Relaxed structures from a DFT study of H at the coincidence interface of Ru(0001) with two sheets of graphene

They can include metastable forms and reference structures, such as a clean host or a free molecule. Learned potentials proposed many of the starting structures, and made any amorphous part.

A slab (C64HRu91), relaxed in r2SCAN+rVV10 with the first 45 atoms held:
156
Lattice="9.4387 2.3355 0 -6.7419 7.0064 0 0 0 32.23" pbc="T T F"
C 0.99 0.979 9.718
C 2.339 0.591 9.763
C 3.349 1.564 9.815
C 0.652 2.34 9.763
C 9.419 2.34 9.763
C -0.696 2.728 9.815
C 8.071 2.727 9.815
C 3.01 2.925 9.8
C 1.661 3.314 9.815
C 5.372 3.507 9.839
C 4.023 3.898 9.829
C 7.733 4.089 9.8
C 6.385 4.48 9.829
C 3.686 5.261 9.839
C 6.048 5.844 9.839
C -4.065 6.236 9.815
C 4.7 6.234 9.829
C 4.363 7.597 9.8
C 3.015 7.985 9.815
C 4.696 1.176 9.93
C 7.061 1.758 9.931
C 5.709 2.147 9.916
C -1.033 4.089 9.93
C -2.381 4.481 9.916
C 1.326 4.673 9.931
C 2.339 5.649 9.916
C -2.72 5.847 9.931
C 2.005 7.013 9.93
C -0.021 5.062 10.002
C -1.71 6.819 10.002
C 0.657 7.403 10.002
C -0.358 6.428 10.066
Ru -0.355 1.76 13.117
Ru 2.34 1.753 13.117
Ru 5.035 1.762 13.11
Ru -1.71 4.089 13.11
Ru 1.001 4.087 13.111
Ru 3.694 4.088 13.114
Ru 6.385 4.1 13.114
Ru -5.756 6.429 13.117
Ru -3.065 6.421 13.111
Ru -0.358 6.428 13.096
Ru 2.343 6.426 13.11
Ru 5.028 6.424 13.114
Ru 0.99 8.775 13.111
C -0.36 1.26 6.463
C 2 1.843 6.463
C 0.652 2.233 6.462
C 4.36 2.427 6.486
C 3.011 2.816 6.474
C -2.045 3.011 6.481
C 6.72 3.011 6.486
C 5.371 3.4 6.487
C 0.315 3.595 6.48
C -1.034 3.984 6.49
C 7.731 3.984 6.475
C 2.674 4.178 6.481
C 1.326 4.568 6.49
C -3.731 4.763 6.483
C 5.034 4.763 6.482
C 3.686 5.152 6.483
C -1.371 5.346 6.504
C -2.719 5.736 6.494
C 6.045 5.736 6.483
C 0.989 5.93 6.505
C -0.36 6.319 6.513
C -5.416 6.514 6.465
C 3.348 6.514 6.483
C 2 6.903 6.494
C -3.056 7.098 6.487
C -4.405 7.487 6.466
C 4.36 7.487 6.475
C -0.697 7.682 6.509
C -2.045 8.071 6.497
C 1.663 8.266 6.487
C 0.315 8.655 6.497
C 2.674 9.239 6.466
Ru -1.707 2.537 15.159
Ru 0.993 2.536 15.156
Ru 3.69 2.534 15.158
Ru 6.384 2.536 15.157
Ru 9.079 2.535 15.156
Ru -3.055 4.869 15.157
Ru -0.357 4.872 15.151
Ru 2.341 4.87 15.157
Ru 5.036 4.87 15.163
Ru -4.402 7.203 15.154
Ru -1.705 7.204 15.151
Ru 0.989 7.205 15.151
Ru 3.686 7.204 15.158
Ru -0.358 1.756 17.288
Ru 2.339 1.755 17.288
Ru 5.036 1.754 17.286
Ru -1.706 4.093 17.288
Ru 0.99 4.092 17.287
Ru 3.686 4.091 17.291
Ru 6.384 4.091 17.29
Ru -5.752 6.427 17.289
Ru -3.054 6.427 17.287
Ru -0.359 6.426 17.285
Ru 2.336 6.427 17.288
Ru 5.035 6.428 17.289
Ru 0.99 8.761 17.287
Ru -1.707 2.534 19.421
Ru 0.991 2.532 19.422
Ru 3.686 2.532 19.423
Ru 6.384 2.533 19.421
Ru 9.082 2.533 19.422
Ru -3.056 4.871 19.423
Ru -0.358 4.869 19.422
Ru 2.338 4.868 19.422
Ru 5.035 4.869 19.421
Ru -4.403 7.204 19.425
Ru -1.708 7.204 19.423
Ru 0.989 7.204 19.422
Ru 3.687 7.206 19.423
Ru -0.358 1.756 21.558
Ru 2.338 1.756 21.566
Ru 5.035 1.756 21.558
Ru -1.708 4.091 21.559
Ru 0.99 4.09 21.559
Ru 3.687 4.091 21.559
Ru 6.384 4.092 21.556
Ru -5.752 6.427 21.566
Ru -3.054 6.427 21.566
Ru -0.36 6.427 21.558
Ru 2.339 6.428 21.559
Ru 5.035 6.427 21.558
Ru 0.99 8.763 21.559
Ru -1.705 2.533 23.691
Ru 0.989 2.536 23.688
Ru 3.69 2.536 23.687
Ru 6.383 2.535 23.691
Ru 9.079 2.535 23.687
Ru -3.054 4.867 23.687
Ru -0.356 4.87 23.685
Ru 2.339 4.871 23.685
Ru 5.037 4.871 23.69
Ru -4.402 7.205 23.694
Ru -1.704 7.207 23.688
Ru 0.99 7.204 23.684
Ru 3.688 7.203 23.688
Ru -0.371 1.761 25.732
Ru 5.044 1.767 25.733
Ru -1.707 4.101 25.73
Ru 0.993 4.09 25.729
Ru 3.681 4.088 25.73
Ru 6.384 4.093 25.735
Ru -0.361 6.427 25.729
Ru 2.34 6.432 25.729
Ru 5.039 6.416 25.732
Ru 0.998 8.761 25.73
Ru 2.34 1.78 25.76
Ru -5.772 6.417 25.76
Ru -3.035 6.417 25.76
H -4.404 7.209 26.804

A slab (C64HRu91), relaxed in r2SCAN+rVV10 with the first 45 atoms held:
156
Lattice="9.4387 2.3355 0 -6.7419 7.0064 0 0 0 32.23" pbc="T T F"
C 0.99 0.979 9.718
C 2.339 0.591 9.763
C 3.349 1.564 9.815
C 0.652 2.34 9.763
C 9.419 2.34 9.763
C -0.696 2.728 9.815
C 8.071 2.727 9.815
C 3.01 2.925 9.8
C 1.661 3.314 9.815
C 5.372 3.507 9.839
C 4.023 3.898 9.829
C 7.733 4.089 9.8
C 6.385 4.48 9.829
C 3.686 5.261 9.839
C 6.048 5.844 9.839
C -4.065 6.236 9.815
C 4.7 6.234 9.829
C 4.363 7.597 9.8
C 3.015 7.985 9.815
C 4.696 1.176 9.93
C 7.061 1.758 9.931
C 5.709 2.147 9.916
C -1.033 4.089 9.93
C -2.381 4.481 9.916
C 1.326 4.673 9.931
C 2.339 5.649 9.916
C -2.72 5.847 9.931
C 2.005 7.013 9.93
C -0.021 5.062 10.002
C -1.71 6.819 10.002
C 0.657 7.403 10.002
C -0.358 6.428 10.066
Ru -0.355 1.76 13.117
Ru 2.34 1.753 13.117
Ru 5.035 1.762 13.11
Ru -1.71 4.089 13.11
Ru 1.001 4.087 13.111
Ru 3.694 4.088 13.114
Ru 6.385 4.1 13.114
Ru -5.756 6.429 13.117
Ru -3.065 6.421 13.111
Ru -0.358 6.428 13.096
Ru 2.343 6.426 13.11
Ru 5.028 6.424 13.114
Ru 0.99 8.775 13.111
H 3.019 2.947 4.858
C 3.008 2.937 5.979
C 1.975 1.943 6.342
C 2.323 0.603 6.436
C 0.649 2.342 6.436
C 4.38 2.538 6.367
C 0.307 3.714 6.446
C 2.662 4.323 6.367
C 5.03 4.883 6.439
C -3.061 7.214 6.445
C 4.696 1.191 6.471
C -0.366 1.374 6.53
C -2.05 3.127 6.506
C 5.367 3.51 6.458
C -1.033 4.101 6.502
C 7.725 4.103 6.54
C 1.328 4.691 6.472
C -3.739 4.882 6.506
C 3.671 5.271 6.458
C -1.374 5.467 6.534
C -2.726 5.86 6.502
C 6.036 5.85 6.489
C -5.425 6.632 6.53
C 4.355 7.605 6.54
C 7.052 1.767 6.592
C 9.409 2.35 6.556
C 6.716 3.127 6.553
C 0.985 6.05 6.582
C -0.366 6.437 6.587
C 3.341 6.634 6.553
C 1.994 7.023 6.592
C -0.7 7.802 6.582
C 1.657 8.384 6.597
Ru -1.706 2.537 15.158
Ru 0.993 2.536 15.155
Ru 3.69 2.534 15.158
Ru 6.384 2.536 15.156
Ru 9.079 2.535 15.156
Ru -3.055 4.869 15.156
Ru -0.357 4.872 15.15
Ru 2.341 4.87 15.156
Ru 5.036 4.87 15.162
Ru -4.402 7.203 15.155
Ru -1.704 7.204 15.15
Ru 0.989 7.205 15.15
Ru 3.686 7.204 15.158
Ru -0.358 1.757 17.288
Ru 2.339 1.756 17.288
Ru 5.036 1.754 17.287
Ru -1.706 4.093 17.287
Ru 0.989 4.093 17.287
Ru 3.686 4.091 17.29
Ru 6.384 4.091 17.29
Ru -5.752 6.427 17.289
Ru -3.054 6.427 17.287
Ru -0.358 6.427 17.284
Ru 2.337 6.427 17.287
Ru 5.035 6.428 17.29
Ru 0.989 8.761 17.287
Ru -1.707 2.534 19.422
Ru 0.99 2.534 19.421
Ru 3.687 2.533 19.422
Ru 6.384 2.533 19.422
Ru 9.08 2.534 19.421
Ru -3.055 4.869 19.422
Ru -0.358 4.869 19.422
Ru 2.338 4.869 19.422
Ru 5.035 4.869 19.423
Ru -4.403 7.204 19.421
Ru -1.706 7.204 19.422
Ru 0.99 7.204 19.422
Ru 3.686 7.204 19.422
Ru -0.358 1.756 21.558
Ru 2.338 1.756 21.558
Ru 5.035 1.756 21.559
Ru -1.706 4.092 21.559
Ru 0.99 4.092 21.559
Ru 3.687 4.091 21.559
Ru 6.384 4.092 21.559
Ru -5.752 6.427 21.558
Ru -3.055 6.427 21.559
Ru -0.358 6.427 21.558
Ru 2.338 6.427 21.559
Ru 5.035 6.427 21.559
Ru 0.99 8.763 21.559
Ru -1.706 2.535 23.689
Ru 0.991 2.535 23.689
Ru 3.688 2.535 23.689
Ru 6.385 2.535 23.689
Ru 9.081 2.535 23.689
Ru -3.054 4.87 23.689
Ru -0.357 4.87 23.689
Ru 2.339 4.87 23.689
Ru 5.036 4.87 23.689
Ru -4.402 7.206 23.689
Ru -1.705 7.205 23.689
Ru 0.991 7.206 23.689
Ru 3.688 7.206 23.689
Ru -0.358 1.758 25.734
Ru 2.339 1.757 25.734
Ru 5.036 1.757 25.734
Ru -1.706 4.093 25.734
Ru 0.991 4.093 25.734
Ru 3.687 4.093 25.733
Ru 6.384 4.093 25.733
Ru -5.751 6.428 25.734
Ru -3.054 6.428 25.734
Ru -0.358 6.428 25.734
Ru 2.339 6.428 25.734
Ru 5.036 6.428 25.733
Ru 0.991 8.764 25.734

A slab (C64Ru91), relaxed in r2SCAN+rVV10 with the first 45 atoms held:
155
Lattice="9.4387 2.3355 0 -6.7419 7.0064 0 0 0 32.23" pbc="T T F"
C 0.99 0.979 9.718
C 2.339 0.591 9.763
C 3.349 1.564 9.815
C 0.652 2.34 9.763
C 9.419 2.34 9.763
C -0.696 2.728 9.815
C 8.071 2.727 9.815
C 3.01 2.925 9.8
C 1.661 3.314 9.815
C 5.372 3.507 9.839
C 4.023 3.898 9.829
C 7.733 4.089 9.8
C 6.385 4.48 9.829
C 3.686 5.261 9.839
C 6.048 5.844 9.839
C -4.065 6.236 9.815
C 4.7 6.234 9.829
C 4.363 7.597 9.8
C 3.015 7.985 9.815
C 4.696 1.176 9.93
C 7.061 1.758 9.931
C 5.709 2.147 9.916
C -1.033 4.089 9.93
C -2.381 4.481 9.916
C 1.326 4.673 9.931
C 2.339 5.649 9.916
C -2.72 5.847 9.931
C 2.005 7.013 9.93
C -0.021 5.062 10.002
C -1.71 6.819 10.002
C 0.657 7.403 10.002
C -0.358 6.428 10.066
Ru -0.355 1.76 13.117
Ru 2.34 1.753 13.117
Ru 5.035 1.762 13.11
Ru -1.71 4.089 13.11
Ru 1.001 4.087 13.111
Ru 3.694 4.088 13.114
Ru 6.385 4.1 13.114
Ru -5.756 6.429 13.117
Ru -3.065 6.421 13.111
Ru -0.358 6.428 13.096
Ru 2.343 6.426 13.11
Ru 5.028 6.424 13.114
Ru 0.99 8.775 13.111
C 0.093 0.041 6.461
C 2.453 0.625 6.468
C 4.813 1.208 6.496
C -0.244 1.403 6.461
C -1.592 1.792 6.472
C 7.172 1.792 6.489
C 2.116 1.987 6.468
C 0.768 2.376 6.466
C 4.476 2.571 6.487
C 3.127 2.96 6.479
C -1.929 3.155 6.483
C 6.835 3.155 6.48
C -3.277 3.544 6.484
C 5.487 3.544 6.485
C 0.431 3.739 6.486
C -0.917 4.128 6.494
C 2.79 4.322 6.485
C 1.442 4.712 6.494
C -3.615 4.906 6.484
C 5.15 4.906 6.482
C -4.963 5.295 6.473
C 3.802 5.295 6.484
C -1.255 5.49 6.506
C -2.603 5.879 6.495
C 1.105 6.074 6.502
C -0.243 6.463 6.51
C -5.3 6.658 6.462
C 3.464 6.658 6.48
C 2.116 7.047 6.488
C -2.941 7.242 6.488
C -0.581 7.826 6.504
C 1.779 8.41 6.478
Ru -1.706 2.537 15.158
Ru 0.993 2.536 15.156
Ru 3.69 2.534 15.158
Ru 6.384 2.536 15.156
Ru 9.079 2.535 15.156
Ru -3.055 4.869 15.156
Ru -0.357 4.872 15.151
Ru 2.341 4.87 15.157
Ru 5.036 4.87 15.163
Ru -4.402 7.204 15.156
Ru -1.704 7.204 15.151
Ru 0.989 7.205 15.151
Ru 3.686 7.204 15.158
Ru -0.358 1.757 17.289
Ru 2.339 1.756 17.289
Ru 5.036 1.754 17.287
Ru -1.706 4.093 17.287
Ru 0.989 4.093 17.287
Ru 3.686 4.091 17.29
Ru 6.384 4.091 17.29
Ru -5.752 6.427 17.289
Ru -3.054 6.427 17.287
Ru -0.358 6.427 17.284
Ru 2.337 6.427 17.287
Ru 5.035 6.427 17.29
Ru 0.989 8.761 17.287
Ru -1.707 2.534 19.422
Ru 0.99 2.534 19.421
Ru 3.687 2.533 19.422
Ru 6.384 2.533 19.422
Ru 9.08 2.533 19.421
Ru -3.055 4.869 19.422
Ru -0.358 4.869 19.422
Ru 2.338 4.869 19.422
Ru 5.035 4.869 19.423
Ru -4.403 7.204 19.421
Ru -1.706 7.204 19.422
Ru 0.99 7.204 19.422
Ru 3.686 7.204 19.422
Ru -0.358 1.756 21.559
Ru 2.338 1.756 21.559
Ru 5.035 1.756 21.559
Ru -1.706 4.092 21.559
Ru 0.99 4.091 21.559
Ru 3.687 4.091 21.559
Ru 6.384 4.091 21.559
Ru -5.752 6.427 21.559
Ru -3.055 6.427 21.559
Ru -0.358 6.427 21.559
Ru 2.338 6.427 21.559
Ru 5.035 6.427 21.559
Ru 0.99 8.762 21.559
Ru -1.705 2.535 23.689
Ru 0.991 2.535 23.689
Ru 3.688 2.534 23.689
Ru 6.385 2.534 23.689
Ru 9.082 2.534 23.689
Ru -3.054 4.87 23.689
Ru -0.357 4.87 23.689
Ru 2.34 4.87 23.689
Ru 5.036 4.87 23.689
Ru -4.402 7.205 23.689
Ru -1.705 7.205 23.689
Ru 0.991 7.205 23.689
Ru 3.688 7.206 23.689
Ru -0.358 1.757 25.734
Ru 2.339 1.757 25.734
Ru 5.036 1.757 25.734
Ru -1.706 4.093 25.734
Ru 0.991 4.093 25.734
Ru 3.688 4.093 25.734
Ru 6.384 4.093 25.734
Ru -5.751 6.428 25.734
Ru -3.054 6.428 25.734
Ru -0.358 6.428 25.734
Ru 2.339 6.428 25.734
Ru 5.036 6.428 25.734
Ru 0.991 8.764 25.734

A slab (C64HRu91), relaxed in r2SCAN+rVV10 with the first 45 atoms held:
156
Lattice="9.4387 2.3355 0 -6.7419 7.0064 0 0 0 32.23" pbc="T T F"
C 0.99 0.979 9.718
C 2.339 0.591 9.763
C 3.349 1.564 9.815
C 0.652 2.34 9.763
C 9.419 2.34 9.763
C -0.696 2.728 9.815
C 8.071 2.727 9.815
C 3.01 2.925 9.8
C 1.661 3.314 9.815
C 5.372 3.507 9.839
C 4.023 3.898 9.829
C 7.733 4.089 9.8
C 6.385 4.48 9.829
C 3.686 5.261 9.839
C 6.048 5.844 9.839
C -4.065 6.236 9.815
C 4.7 6.234 9.829
C 4.363 7.597 9.8
C 3.015 7.985 9.815
C 4.696 1.176 9.93
C 7.061 1.758 9.931
C 5.709 2.147 9.916
C -1.033 4.089 9.93
C -2.381 4.481 9.916
C 1.326 4.673 9.931
C 2.339 5.649 9.916
C -2.72 5.847 9.931
C 2.005 7.013 9.93
C -0.021 5.062 10.002
C -1.71 6.819 10.002
C 0.657 7.403 10.002
C -0.358 6.428 10.066
Ru -0.355 1.76 13.117
Ru 2.34 1.753 13.117
Ru 5.035 1.762 13.11
Ru -1.71 4.089 13.11
Ru 1.001 4.087 13.111
Ru 3.694 4.088 13.114
Ru 6.385 4.1 13.114
Ru -5.756 6.429 13.117
Ru -3.065 6.421 13.111
Ru -0.358 6.428 13.096
Ru 2.343 6.426 13.11
Ru 5.028 6.424 13.114
Ru 0.99 8.775 13.111
H -0.403 6.373 4.864
C -0.403 6.372 5.985
C 0.271 3.645 6.427
C -1.086 4.04 6.449
C -1.434 5.38 6.362
C -2.76 5.78 6.449
C 0.971 5.976 6.364
C -3.103 7.151 6.427
C -0.747 7.76 6.364
C 1.621 8.32 6.43
C -0.407 1.313 6.478
C 1.958 1.898 6.477
C 0.606 2.291 6.46
C 4.317 2.482 6.544
C 2.967 2.868 6.533
C -2.092 3.063 6.543
C 6.673 3.065 6.545
C 7.687 4.036 6.534
C 2.633 4.232 6.544
C 1.287 4.627 6.45
C -3.775 4.812 6.543
C -5.459 6.564 6.478
C 3.306 6.565 6.545
C 1.957 6.947 6.452
C -4.443 7.538 6.46
C 4.316 7.541 6.534
C -2.082 8.129 6.451
C 0.262 8.709 6.452
C 2.626 9.287 6.462
C 5.327 3.454 6.572
C 4.99 4.815 6.587
C 3.643 5.204 6.572
C 6 5.787 6.57
Ru -1.706 2.537 15.158
Ru 0.993 2.536 15.155
Ru 3.691 2.534 15.158
Ru 6.384 2.536 15.156
Ru 9.08 2.535 15.156
Ru -3.055 4.869 15.156
Ru -0.357 4.872 15.15
Ru 2.341 4.87 15.156
Ru 5.036 4.87 15.162
Ru -4.402 7.204 15.155
Ru -1.704 7.204 15.15
Ru 0.99 7.205 15.15
Ru 3.686 7.204 15.158
Ru -0.358 1.757 17.288
Ru 2.339 1.756 17.288
Ru 5.036 1.754 17.287
Ru -1.705 4.093 17.287
Ru 0.99 4.093 17.287
Ru 3.687 4.091 17.29
Ru 6.385 4.091 17.29
Ru -5.752 6.427 17.289
Ru -3.053 6.427 17.287
Ru -0.358 6.427 17.284
Ru 2.337 6.427 17.287
Ru 5.036 6.428 17.29
Ru 0.99 8.761 17.287
Ru -1.706 2.534 19.422
Ru 0.991 2.534 19.421
Ru 3.688 2.533 19.422
Ru 6.384 2.533 19.422
Ru 9.081 2.533 19.421
Ru -3.055 4.869 19.422
Ru -0.358 4.869 19.422
Ru 2.339 4.869 19.422
Ru 5.036 4.869 19.423
Ru -4.403 7.204 19.421
Ru -1.706 7.204 19.422
Ru 0.99 7.204 19.422
Ru 3.687 7.204 19.422
Ru -0.357 1.756 21.558
Ru 2.339 1.756 21.558
Ru 5.036 1.756 21.559
Ru -1.706 4.092 21.559
Ru 0.991 4.091 21.559
Ru 3.688 4.091 21.559
Ru 6.385 4.092 21.559
Ru -5.751 6.427 21.559
Ru -3.054 6.427 21.559
Ru -0.357 6.427 21.558
Ru 2.339 6.427 21.559
Ru 5.036 6.427 21.559
Ru 0.991 8.762 21.559
Ru -1.705 2.535 23.689
Ru 0.992 2.535 23.689
Ru 3.689 2.534 23.689
Ru 6.386 2.534 23.689
Ru 9.082 2.534 23.689
Ru -3.053 4.87 23.689
Ru -0.356 4.87 23.689
Ru 2.34 4.87 23.689
Ru 5.037 4.87 23.689
Ru -4.401 7.205 23.689
Ru -1.705 7.205 23.689
Ru 0.992 7.205 23.689
Ru 3.689 7.206 23.689
Ru -0.357 1.757 25.734
Ru 2.34 1.757 25.734
Ru 5.037 1.757 25.734
Ru -1.705 4.093 25.734
Ru 0.992 4.093 25.734
Ru 3.688 4.093 25.733
Ru 6.385 4.093 25.733
Ru -5.75 6.428 25.734
Ru -3.054 6.428 25.734
Ru -0.357 6.428 25.734
Ru 2.34 6.428 25.734
Ru 5.037 6.428 25.733
Ru 0.992 8.764 25.734

A slab (C64Ru91), relaxed in r2SCAN+rVV10 with the first 45 atoms held:
155
Lattice="9.4387 2.3355 0 -6.7419 7.0064 0 0 0 32.23" pbc="T T F"
C 0.99 0.979 9.718
C 2.339 0.591 9.763
C 3.349 1.564 9.815
C 0.652 2.34 9.763
C 9.419 2.34 9.763
C -0.696 2.728 9.815
C 8.071 2.727 9.815
C 3.01 2.925 9.8
C 1.661 3.314 9.815
C 5.372 3.507 9.839
C 4.023 3.898 9.829
C 7.733 4.089 9.8
C 6.385 4.48 9.829
C 3.686 5.261 9.839
C 6.048 5.844 9.839
C -4.065 6.236 9.815
C 4.7 6.234 9.829
C 4.363 7.597 9.8
C 3.015 7.985 9.815
C 4.696 1.176 9.93
C 7.061 1.758 9.931
C 5.709 2.147 9.916
C -1.033 4.089 9.93
C -2.381 4.481 9.916
C 1.326 4.673 9.931
C 2.339 5.649 9.916
C -2.72 5.847 9.931
C 2.005 7.013 9.93
C -0.021 5.062 10.002
C -1.71 6.819 10.002
C 0.657 7.403 10.002
C -0.358 6.428 10.066
Ru -0.355 1.76 13.117
Ru 2.34 1.753 13.117
Ru 5.035 1.762 13.11
Ru -1.71 4.089 13.11
Ru 1.001 4.087 13.111
Ru 3.694 4.088 13.114
Ru 6.385 4.1 13.114
Ru -5.756 6.429 13.117
Ru -3.065 6.421 13.111
Ru -0.358 6.428 13.096
Ru 2.343 6.426 13.11
Ru 5.028 6.424 13.114
Ru 0.99 8.775 13.111
C -0.014 0.024 6.476
C 2.345 0.608 6.476
C 4.705 1.192 6.506
C -0.351 1.387 6.475
C -1.7 1.776 6.486
C 7.065 1.776 6.506
C 2.008 1.97 6.475
C 0.66 2.359 6.477
C 4.368 2.554 6.495
C 3.02 2.943 6.486
C -2.037 3.138 6.495
C 6.728 3.138 6.495
C -3.385 3.527 6.496
C 5.379 3.527 6.496
C 0.323 3.722 6.497
C -1.026 4.111 6.507
C 2.683 4.306 6.495
C 1.334 4.695 6.506
C -3.722 4.89 6.495
C 5.042 4.89 6.493
C -5.071 5.279 6.486
C 3.694 5.279 6.496
C -1.363 5.473 6.519
C -2.711 5.863 6.506
C 0.997 6.057 6.519
C -0.351 6.447 6.526
C -5.408 6.641 6.475
C 3.357 6.641 6.495
C 2.008 7.03 6.506
C -3.048 7.225 6.497
C -0.688 7.809 6.519
C 1.671 8.393 6.496
Ru -1.706 2.537 15.158
Ru 0.993 2.536 15.156
Ru 3.69 2.534 15.158
Ru 6.384 2.536 15.157
Ru 9.079 2.535 15.156
Ru -3.055 4.869 15.156
Ru -0.357 4.872 15.151
Ru 2.341 4.87 15.157
Ru 5.036 4.87 15.163
Ru -4.402 7.203 15.156
Ru -1.704 7.204 15.151
Ru 0.989 7.205 15.151
Ru 3.686 7.204 15.158
Ru -0.358 1.757 17.289
Ru 2.339 1.756 17.289
Ru 5.036 1.754 17.287
Ru -1.706 4.093 17.287
Ru 0.989 4.093 17.287
Ru 3.686 4.091 17.29
Ru 6.384 4.091 17.29
Ru -5.752 6.427 17.289
Ru -3.054 6.427 17.287
Ru -0.358 6.427 17.284
Ru 2.337 6.427 17.287
Ru 5.035 6.428 17.29
Ru 0.989 8.761 17.287
Ru -1.707 2.534 19.422
Ru 0.99 2.534 19.421
Ru 3.687 2.533 19.422
Ru 6.384 2.533 19.422
Ru 9.08 2.533 19.421
Ru -3.055 4.869 19.422
Ru -0.358 4.869 19.422
Ru 2.338 4.869 19.422
Ru 5.035 4.869 19.423
Ru -4.403 7.204 19.421
Ru -1.706 7.204 19.422
Ru 0.99 7.204 19.422
Ru 3.686 7.204 19.422
Ru -0.358 1.756 21.559
Ru 2.338 1.756 21.559
Ru 5.035 1.756 21.559
Ru -1.706 4.092 21.559
Ru 0.99 4.091 21.559
Ru 3.687 4.091 21.559
Ru 6.384 4.092 21.559
Ru -5.752 6.427 21.559
Ru -3.055 6.427 21.559
Ru -0.358 6.427 21.559
Ru 2.338 6.427 21.559
Ru 5.035 6.427 21.559
Ru 0.99 8.763 21.559
Ru -1.705 2.535 23.689
Ru 0.991 2.535 23.689
Ru 3.688 2.535 23.689
Ru 6.385 2.534 23.689
Ru 9.082 2.535 23.689
Ru -3.054 4.87 23.689
Ru -0.357 4.87 23.69
Ru 2.34 4.87 23.689
Ru 5.036 4.87 23.689
Ru -4.402 7.205 23.689
Ru -1.705 7.205 23.69
Ru 0.991 7.206 23.69
Ru 3.688 7.206 23.689
Ru -0.358 1.757 25.734
Ru 2.339 1.757 25.734
Ru 5.036 1.757 25.734
Ru -1.706 4.093 25.734
Ru 0.991 4.093 25.734
Ru 3.688 4.093 25.734
Ru 6.384 4.093 25.734
Ru -5.751 6.428 25.734
Ru -3.054 6.428 25.734
Ru -0.358 6.428 25.734
Ru 2.339 6.428 25.734
Ru 5.036 6.428 25.734
Ru 0.991 8.764 25.734

A slab (C64Ru91), relaxed in r2SCAN+rVV10 with the first 45 atoms held:
155
Lattice="9.4387 2.3355 0 -6.7419 7.0064 0 0 0 32.23" pbc="T T F"
C 0.99 0.979 9.718
C 2.339 0.591 9.763
C 3.349 1.564 9.815
C 0.652 2.34 9.763
C 9.419 2.34 9.763
C -0.696 2.728 9.815
C 8.071 2.727 9.815
C 3.01 2.925 9.8
C 1.661 3.314 9.815
C 5.372 3.507 9.839
C 4.023 3.898 9.829
C 7.733 4.089 9.8
C 6.385 4.48 9.829
C 3.686 5.261 9.839
C 6.048 5.844 9.839
C -4.065 6.236 9.815
C 4.7 6.234 9.829
C 4.363 7.597 9.8
C 3.015 7.985 9.815
C 4.696 1.176 9.93
C 7.061 1.758 9.931
C 5.709 2.147 9.916
C -1.033 4.089 9.93
C -2.381 4.481 9.916
C 1.326 4.673 9.931
C 2.339 5.649 9.916
C -2.72 5.847 9.931
C 2.005 7.013 9.93
C -0.021 5.062 10.002
C -1.71 6.819 10.002
C 0.657 7.403 10.002
C -0.358 6.428 10.066
Ru -0.355 1.76 13.117
Ru 2.34 1.753 13.117
Ru 5.035 1.762 13.11
Ru -1.71 4.089 13.11
Ru 1.001 4.087 13.111
Ru 3.694 4.088 13.114
Ru 6.385 4.1 13.114
Ru -5.756 6.429 13.117
Ru -3.065 6.421 13.111
Ru -0.358 6.428 13.096
Ru 2.343 6.426 13.11
Ru 5.028 6.424 13.114
Ru 0.99 8.775 13.111
C -0.429 1.323 6.477
C 1.931 1.907 6.476
C 0.583 2.296 6.478
C 4.29 2.491 6.497
C 2.942 2.88 6.488
C -2.114 3.074 6.496
C 6.65 3.074 6.498
C 5.302 3.464 6.498
C 0.245 3.658 6.498
C -1.103 4.047 6.506
C 7.662 4.047 6.488
C 2.605 4.242 6.497
C 1.257 4.631 6.508
C -3.8 4.826 6.495
C 4.965 4.826 6.495
C 3.616 5.215 6.498
C -1.44 5.41 6.519
C -2.789 5.799 6.506
C 5.976 5.799 6.497
C 0.92 5.994 6.522
C -0.429 6.383 6.527
C -5.485 6.578 6.477
C 3.279 6.578 6.498
C 1.931 6.967 6.51
C -3.126 7.162 6.497
C -4.474 7.551 6.477
C 4.29 7.551 6.488
C -0.766 7.745 6.521
C -2.114 8.134 6.507
C 1.594 8.329 6.501
C 0.245 8.718 6.509
C 2.605 9.302 6.479
Ru -1.706 2.537 15.158
Ru 0.993 2.536 15.156
Ru 3.69 2.534 15.158
Ru 6.384 2.536 15.157
Ru 9.079 2.535 15.156
Ru -3.055 4.869 15.156
Ru -0.357 4.872 15.151
Ru 2.341 4.87 15.157
Ru 5.036 4.87 15.163
Ru -4.402 7.204 15.156
Ru -1.704 7.204 15.151
Ru 0.989 7.205 15.151
Ru 3.686 7.204 15.158
Ru -0.358 1.756 17.289
Ru 2.339 1.756 17.288
Ru 5.036 1.754 17.287
Ru -1.706 4.093 17.287
Ru 0.989 4.093 17.287
Ru 3.686 4.091 17.29
Ru 6.384 4.091 17.29
Ru -5.752 6.427 17.289
Ru -3.054 6.427 17.287
Ru -0.358 6.427 17.284
Ru 2.337 6.427 17.287
Ru 5.035 6.427 17.29
Ru 0.989 8.761 17.287
Ru -1.707 2.534 19.422
Ru 0.99 2.534 19.421
Ru 3.687 2.533 19.422
Ru 6.384 2.533 19.422
Ru 9.08 2.533 19.421
Ru -3.055 4.869 19.422
Ru -0.358 4.869 19.422
Ru 2.338 4.869 19.422
Ru 5.035 4.869 19.423
Ru -4.403 7.204 19.421
Ru -1.706 7.204 19.422
Ru 0.99 7.204 19.422
Ru 3.686 7.204 19.422
Ru -0.358 1.756 21.559
Ru 2.338 1.756 21.559
Ru 5.035 1.756 21.559
Ru -1.706 4.091 21.559
Ru 0.99 4.091 21.559
Ru 3.687 4.091 21.559
Ru 6.384 4.091 21.559
Ru -5.752 6.427 21.559
Ru -3.055 6.427 21.559
Ru -0.358 6.427 21.559
Ru 2.338 6.427 21.559
Ru 5.035 6.427 21.559
Ru 0.99 8.762 21.559
Ru -1.705 2.535 23.689
Ru 0.991 2.535 23.689
Ru 3.688 2.534 23.689
Ru 6.385 2.534 23.689
Ru 9.082 2.534 23.689
Ru -3.054 4.87 23.689
Ru -0.357 4.87 23.689
Ru 2.34 4.87 23.689
Ru 5.036 4.87 23.689
Ru -4.402 7.205 23.689
Ru -1.705 7.205 23.689
Ru 0.991 7.205 23.69
Ru 3.688 7.205 23.689
Ru -0.358 1.757 25.734
Ru 2.339 1.757 25.734
Ru 5.036 1.757 25.734
Ru -1.706 4.093 25.734
Ru 0.991 4.093 25.734
Ru 3.688 4.093 25.734
Ru 6.384 4.093 25.734
Ru -5.751 6.428 25.734
Ru -3.054 6.428 25.734
Ru -0.358 6.428 25.734
Ru 2.339 6.428 25.734
Ru 5.036 6.428 25.734
Ru 0.991 8.764 25.734
